Relaxed crystal structures

LaAlTeO6 (P-31c), relaxed in HSE06:
{"group": "P-31c", "cell": {"a": 5.06, "c": 10.462}, "sites": [["La", "2b", 0, 0, 0], ["Al", "2c", "1/3", "2/3", 0.25], ["Te", "2d", "2/3", "1/3", 0.25], ["O", "12i", 0.0004, 0.376, 0.1482]]}

CaLaAlO4 (Pnma), relaxed in HSE06:
{"group": "Pbnm", "cell": {"a": 5.261, "b": 11.7, "c": 6.826}, "sites": [["Ca", "4a", 0, 0, 0], ["La", "4c", 0.9879, 0.2804, 0.25], ["Al", "4c", 0.4295, 0.0902, 0.25], ["O", "4c", 0.7607, 0.0912, 0.25], ["O", "4c", 0.2174, 0.4531, 0.25], ["O", "8d", 0.28, 0.1605, 0.0477]]}

Li2LaGaO4 (I-42m), relaxed in r2SCAN0:
{"group": "I-42m", "cell": {"a": 5.234, "c": 6.637}, "sites": [["Ga", "2a", 0, 0, 0], ["La", "2b", 0, 0, 0.5], ["Li", "4d", 0, 0.5, 0.25], ["O", "8i", 0.2052, 0.2052, 0.157]]}

Ba2LaAlO5 (Pbcm), relaxed in HSE06:
{"group": "Pbcm", "cell": {"a": 7.185, "b": 7.063, "c": 11.254}, "sites": [["La", "4d", 0.9315, 0.9379, 0.25], ["Ba", "4d", 0.5694, 0.5773, 0.25], ["Ba", "4c", 0.7489, 0.25, 0], ["Al", "4c", 0.229, 0.25, 0], ["O", "4d", 0.7735, 0.2603, 0.25], ["O", "8e", 0.9075, 0.6241, 0.1047], ["O", "8e", 0.6441, 0.8968, 0.0972]]}

Sr2LaAlO5 (C2), relaxed in HSE06:
{"group": "C2", "cell": {"a": 9.55, "b": 9.618, "c": 7.321, "beta": 130.57}, "sites": [["La", "2a", 0, 0.18, 0], ["La", "2b", 0, 0.7407, 0.5], ["Sr", "2a", 0, 0.825, 0], ["Sr", "2b", 0, 0.25, 0.5], ["Sr", "4c", 0.3231, 0.005, -0.0049], ["Al", "4c", 0.2515, 0.0028, 0.5011], ["O", "4c", 0.2544, 0.2541, 0.0262], ["O", "4c", 0.3581, 0.1427, 0.701], ["O", "4c", 0.3419, 0.8552, 0.6876], ["O", "4c", 0.2969, 0.0151, 0.305], ["O", "4c", 0.0109, 1.009, 0.2996]]}

Sr2LaAlO5 (C2), relaxed in r2SCAN0:
{"group": "C2", "cell": {"a": 9.503, "b": 9.561, "c": 7.301, "beta": 130.57}, "sites": [["La", "2a", 0, 0.18, 0], ["La", "2b", 0, 0.7488, 0.5], ["Sr", "2a", 0, 0.8277, 0], ["Sr", "2b", 0, 0.2524, 0.5], ["Sr", "4c", 0.3255, 0.0069, -0.0027], ["Al", "4c", 0.2516, 0.0044, 0.5014], ["O", "4c", 0.2526, 0.2552, 0.0225], ["O", "4c", 0.3557, 0.1455, 0.6984], ["O", "4c", 0.3426, 0.8578, 0.6899], ["O", "4c", 0.2953, 0.0156, 0.3042], ["O", "4c", 0.0107, 0.006, 0.3024]]}

Li2LaScO4 (I-42m), relaxed in HSE06:
{"group": "I-42m", "cell": {"a": 5.338, "c": 6.842}, "sites": [["Sc", "2a", 0, 0, 0], ["La", "2b", 0, 0, 0.5], ["Li", "4d", 0, 0.5, 0.25], ["O", "8i", 0.2197, 0.2197, 0.1596]]}

Li2LaAlO4 (P3121), relaxed in HSE06:
{"group": "P3_121", "cell": {"a": 5.052, "c": 24.813}, "sites": [["La", "3a", 0.8049, 0, "1/3"], ["La", "3b", 0.5648, 0, "5/6"], ["Al", "6c", 0.6279, 0.884, 0.0845], ["Li", "6c", 0.9667, 0.5475, 0.0437], ["Li", "6c", 0.3275, 0.231, 0.1242], ["O", "6c", 0.6875, 0.1133, 0.0271], ["O", "6c", 0.5952, 0.0708, 0.1419], ["O", "6c", 0.9597, 0.8473, 0.0904], ["O", "6c", 0.3033, 0.5177, 0.0778]]}
